Relaxed structures: Fm-3m VH2(111) on Ima2 Ca2Al2O5(110)

10 cells of VH2(111) on 2 of Ca2Al2O5(110), with [2-31] along [1-1-1]; the film is strained by +3.9% and +1.8% in the plane and −1.7% along its normal. The learned potential PET-MAD placed the film on the substrate, for up to three pairs of terminations. DFT then relaxed up to 6 Å on each side of the interface, with the rest of the substrate held and the rest of the film rigid, and the same atoms of each slab alone.

The interface (32 Al, 32 Ca, 80 H, 80 O and 40 V atoms), relaxed in r2SCAN+rVV10:
264
Lattice="-2.6071 7.6774 0 -10.4283 0 0 0 0 43.2" pbc="T T F"
O -10.393 2.185 6.729
O -5.082 2.27 6.83
Ca -7.088 1.222 6.996
Ca -3.099 1.309 7.113
Al -10.337 0.573 7.24
O -11.585 7.491 7.846
O -3.831 7.471 7.939
Al -10.734 3.255 8.124
O -9.04 7.233 8.055
Al -5.371 3.307 8.185
O -10.54 4.955 8.157
O -4.974 4.983 8.232
O -6.425 7.331 8.17
O -2.059 3.001 8.428
O -7.153 3.1 8.449
Ca -7.726 5.465 8.362
Ca -2.574 5.311 8.514
Al -10.364 6.591 9.062
Al -5.143 6.596 9.138
O -9.811 2.605 9.512
O -4.553 2.6 9.629
Ca -5.238 0.393 9.839
Al -8.034 2.541 9.903
Al -2.801 2.521 9.998
Ca -10.419 0.449 10.076
O -7.707 0.859 10.185
O -2.332 0.898 10.33
O -11.701 6.123 10.301
O -9.091 5.987 10.359
O -6.446 6.002 10.385
O -3.833 6.101 10.369
O -7.753 3.698 11.194
O -2.48 3.79 11.157
Ca -10.394 4.21 11.199
Ca -5.186 4.202 11.224
Al -7.775 5.643 11.639
Al -2.547 5.69 11.674
O -5.098 0 12.103
Ca -10.372 7.187 12.052
Ca -5.245 7.177 12.099
O -12.864 7.638 12.184
O -11.688 5.337 12.983
O -9.081 5.346 12.959
O -6.474 5.337 12.983
O -3.867 5.346 12.959
O -10.302 2.938 13.194
O -5.088 2.938 13.194
Al -10.634 1.226 13.296
Al -5.42 1.226 13.296
Ca -7.805 3.332 13.52
Ca -2.591 3.332 13.52
O -7.176 1.109 13.606
O -1.962 1.109 13.606
Al -10.378 4.732 14.182
Al -5.164 4.732 14.182
O -9.783 0.677 14.758
O -4.569 0.677 14.758
Ca -7.805 6.133 14.844
Ca -2.591 6.133 14.844
Al -8.027 0.561 15.068
Al -2.813 0.561 15.068
O -10.302 6.526 15.17
O -5.088 6.526 15.17
O -11.688 4.127 15.381
O -9.081 4.118 15.405
O -6.474 4.127 15.381
O -3.867 4.118 15.405
O -7.695 1.784 16.271
O -2.481 1.784 16.271
Ca -10.412 2.295 16.284
Ca -5.198 2.295 16.284
Al -7.771 3.786 16.706
Al -2.557 3.786 16.706
Ca -10.412 5.276 17.128
Ca -5.198 5.276 17.128
O -7.695 5.787 17.141
O -2.481 5.787 17.141
O -6.474 3.445 18.031
O -1.26 3.445 18.031
O -9.081 3.454 18.007
O -3.867 3.454 18.007
O -10.302 1.045 18.241
O -5.088 1.045 18.241
Al -8.027 7.01 18.344
Al -2.813 7.01 18.344
Ca -7.805 1.439 18.568
Ca -2.591 1.439 18.568
O -9.783 6.894 18.654
O -4.569 6.894 18.654
Al -10.378 2.839 19.23
Al -5.164 2.839 19.23
O -12.39 6.462 19.806
O -7.176 6.462 19.806
Ca -7.805 4.24 19.892
Ca -2.591 4.24 19.892
Al -10.634 6.346 20.116
Al -5.42 6.346 20.116
O -10.302 4.633 20.218
O -5.088 4.633 20.218
O -6.474 2.234 20.429
O -1.26 2.234 20.429
O -9.081 2.225 20.453
O -3.867 2.225 20.453
Ca -5.179 0.405 21.325
O -10.306 7.597 21.279
O -5.072 7.564 21.315
Ca -10.432 0.37 21.375
Al -7.769 1.895 21.752
Al -2.549 1.921 21.773
Ca -10.399 3.367 22.151
Ca -5.173 3.381 22.182
O -7.721 3.845 22.203
O -2.51 3.83 22.168
O -3.877 1.575 23.033
O -9.061 1.532 23.114
O -6.483 1.528 23.079
O -1.216 1.608 23.071
O -2.402 6.628 23.18
O -7.748 6.74 23.191
Al -2.738 4.96 23.442
Al -8.055 5.053 23.409
Ca -10.475 7.141 23.449
Ca -5.169 7.223 23.573
O -9.806 4.941 23.798
O -4.472 4.96 23.953
Al -5.177 0.943 24.271
Al -10.379 1.122 24.396
O -7.161 4.515 24.884
Ca -7.742 2.247 24.975
O -1.918 4.426 24.973
Ca -2.698 2.108 25.194
O -3.885 0.23 25.283
O -1.284 0.406 25.326
O -5.205 2.559 25.289
Al -5.436 4.248 25.256
Al -10.589 4.305 25.265
O -6.534 0.164 25.409
O -10.073 2.666 25.399
O -9.126 0.06 25.452
Ca -3.079 6.272 25.98
Ca -7.503 6.349 26.175
Al -10.41 7.239 26.428
O -10.128 5.481 26.548
O -5.109 5.268 26.66
H -6.767 2.32 28.026
H -4.108 0.735 28.114
H -9.271 0.811 28.1
H -1.537 2.333 28.053
H -4.037 3.721 28.098
H -9.277 3.805 28.136
H -12.044 5.402 28.116
H -3.982 6.98 28.122
H -9.209 7.071 28.155
H -6.858 5.424 28.252
V -4.985 5.338 28.559
V -10.18 5.385 28.668
V -7.575 0.834 28.849
V -2.354 0.786 28.831
V -10.2 2.309 28.808
V -4.996 2.269 28.817
V -7.597 3.828 28.916
V -2.372 3.837 28.876
V -12.721 6.957 28.921
V -7.515 6.98 29.057
H -5.819 3.839 29.247
H -0.607 0.793 29.315
H -8.464 2.308 29.338
H -3.239 2.291 29.327
H -11.037 3.873 29.261
H -8.466 5.408 29.35
H -3.254 5.395 29.308
H -10.971 6.932 29.333
H -5.74 6.887 29.29
H -5.851 0.803 29.37
H -10.203 5.379 30.515
H -4.978 5.367 30.492
H -7.587 0.755 30.607
H -2.358 0.774 30.579
H -10.194 2.32 30.563
H -4.967 2.322 30.571
H -7.591 3.849 30.639
H -2.376 3.848 30.602
H -2.379 6.906 30.64
H -7.602 6.909 30.756
V -0.617 0.785 31.127
V -8.455 2.306 31.133
V -3.215 2.314 31.13
V -11.057 3.854 31.098
V -5.826 3.854 31.099
V -3.248 5.372 31.123
V -11.055 6.894 31.13
V -5.828 6.91 31.119
V -5.833 0.802 31.161
V -8.481 5.368 31.151
H -9.305 0.768 31.691
H -4.076 0.786 31.698
H -6.704 2.329 31.69
H -1.479 2.32 31.689
H -9.328 3.831 31.686
H -4.094 3.84 31.682
H -11.926 5.371 31.69
H -6.702 5.372 31.688
H -9.32 6.924 31.691
H -4.083 6.918 31.678
H -5.845 0.77 32.947
H -0.631 0.77 32.947
H -8.452 2.305 32.947
H -3.238 2.305 32.947
H -11.059 3.841 32.947
H -5.845 3.841 32.947
H -8.452 5.376 32.947
H -3.238 5.376 32.947
H -11.059 6.912 32.947
H -5.845 6.912 32.947
V -9.313 0.77 33.497
V -4.099 0.77 33.497
V -6.706 2.306 33.497
V -1.492 2.306 33.497
V -9.313 3.841 33.497
V -4.099 3.841 33.497
V -11.92 5.377 33.497
V -6.706 5.377 33.497
V -9.313 6.912 33.497
V -4.099 6.912 33.497
H -7.564 0.769 34.059
H -2.35 0.769 34.059
H -10.171 2.304 34.059
H -4.957 2.304 34.059
H -7.564 3.84 34.059
H -2.35 3.84 34.059
H -10.171 5.375 34.059
H -4.957 5.375 34.059
H -7.564 6.911 34.059
H -2.35 6.911 34.059
H -9.312 0.758 35.33
H -4.098 0.758 35.33
H -6.705 2.293 35.33
H -1.491 2.293 35.33
H -9.312 3.829 35.33
H -4.098 3.829 35.33
H -11.919 5.364 35.33
H -6.705 5.364 35.33
H -9.312 6.9 35.33
H -4.098 6.9 35.33
V -7.559 0.757 35.797
V -2.345 0.757 35.797
V -10.167 2.292 35.797
V -4.952 2.292 35.797
V -7.559 3.828 35.797
V -2.345 3.828 35.797
V -10.167 5.363 35.797
V -4.952 5.363 35.797
V -7.559 6.899 35.797
V -2.345 6.899 35.797
H -5.82 0.756 36.527
H -0.606 0.756 36.527
H -8.427 2.292 36.527
H -3.213 2.292 36.527
H -11.034 3.827 36.527
H -5.82 3.827 36.527
H -8.427 5.363 36.527
H -3.213 5.363 36.527
H -11.034 6.898 36.527
H -5.82 6.898 36.527

The strained slab of Fm-3m VH2(111) alone (80 H and 40 V atoms), relaxed in r2SCAN+rVV10:
120
Lattice="-2.6071 7.6774 0 -10.4283 0 0 0 0 21.6" pbc="T T F"
H -9.322 0.774 6.566
H -4.108 0.774 6.566
H -6.715 2.309 6.566
H -1.501 2.309 6.566
H -9.322 3.845 6.566
H -4.108 3.845 6.566
H -11.929 5.38 6.566
H -6.715 5.38 6.566
H -9.322 6.916 6.566
H -4.108 6.916 6.566
V -7.579 0.771 7.336
V -2.365 0.771 7.336
V -10.186 2.307 7.336
V -4.972 2.307 7.336
V -7.579 3.842 7.336
V -2.364 3.842 7.336
V -10.186 5.378 7.336
V -4.972 5.378 7.336
V -7.579 6.913 7.336
V -2.364 6.913 7.336
H -5.829 0.773 7.794
H -0.615 0.773 7.794
H -8.436 2.309 7.794
H -3.222 2.309 7.794
H -11.043 3.844 7.794
H -5.829 3.844 7.794
H -8.436 5.38 7.794
H -3.222 5.38 7.794
H -11.043 6.915 7.794
H -5.829 6.915 7.794
H -7.581 0.774 9.071
H -2.367 0.774 9.071
H -10.188 2.31 9.071
H -4.974 2.31 9.071
H -7.581 3.845 9.071
H -2.367 3.845 9.071
H -10.188 5.381 9.071
H -4.974 5.381 9.071
H -7.581 6.916 9.071
H -2.367 6.916 9.071
V -5.834 0.775 9.603
V -0.62 0.775 9.603
V -8.441 2.311 9.603
V -3.227 2.311 9.603
V -11.048 3.846 9.603
V -5.834 3.846 9.603
V -8.441 5.382 9.603
V -3.227 5.382 9.603
V -11.048 6.917 9.603
V -5.834 6.917 9.603
H -9.303 0.776 10.165
H -4.089 0.776 10.165
H -6.696 2.312 10.165
H -1.482 2.311 10.165
H -9.303 3.847 10.165
H -4.089 3.847 10.165
H -11.91 5.383 10.165
H -6.696 5.383 10.165
H -9.303 6.918 10.165
H -4.089 6.918 10.165
H -5.839 0.771 11.424
H -0.625 0.771 11.424
H -8.446 2.307 11.424
H -3.232 2.307 11.424
H -11.053 3.842 11.424
H -5.839 3.842 11.424
H -8.446 5.378 11.424
H -3.232 5.378 11.424
H -11.053 6.913 11.424
H -5.839 6.913 11.424
V -9.307 0.772 11.974
V -4.092 0.772 11.974
V -6.699 2.308 11.974
V -1.485 2.308 11.974
V -9.307 3.843 11.974
V -4.092 3.843 11.974
V -11.914 5.378 11.974
V -6.699 5.378 11.974
V -9.307 6.914 11.974
V -4.092 6.914 11.974
H -7.558 0.77 12.536
H -2.344 0.77 12.536
H -10.165 2.306 12.536
H -4.951 2.306 12.536
H -7.558 3.841 12.536
H -2.344 3.841 12.536
H -10.165 5.377 12.536
H -4.951 5.377 12.536
H -12.772 6.912 12.536
H -7.558 6.912 12.536
H -9.306 0.759 13.806
H -4.092 0.759 13.806
H -6.699 2.295 13.806
H -1.485 2.295 13.806
H -9.306 3.83 13.806
H -4.092 3.83 13.806
H -11.913 5.366 13.806
H -6.699 5.366 13.806
H -9.306 6.901 13.806
H -4.092 6.901 13.806
V -7.553 0.759 14.274
V -2.339 0.759 14.274
V -10.16 2.294 14.274
V -4.946 2.294 14.274
V -7.553 3.829 14.274
V -2.339 3.829 14.274
V -10.16 5.365 14.274
V -4.946 5.365 14.274
V -12.767 6.901 14.274
V -7.553 6.901 14.274
H -5.814 0.758 15.004
H -0.6 0.758 15.004
H -8.421 2.293 15.004
H -3.207 2.293 15.004
H -11.028 3.829 15.004
H -5.814 3.829 15.004
H -8.421 5.364 15.004
H -3.207 5.364 15.004
H -11.028 6.9 15.004
H -5.814 6.9 15.004
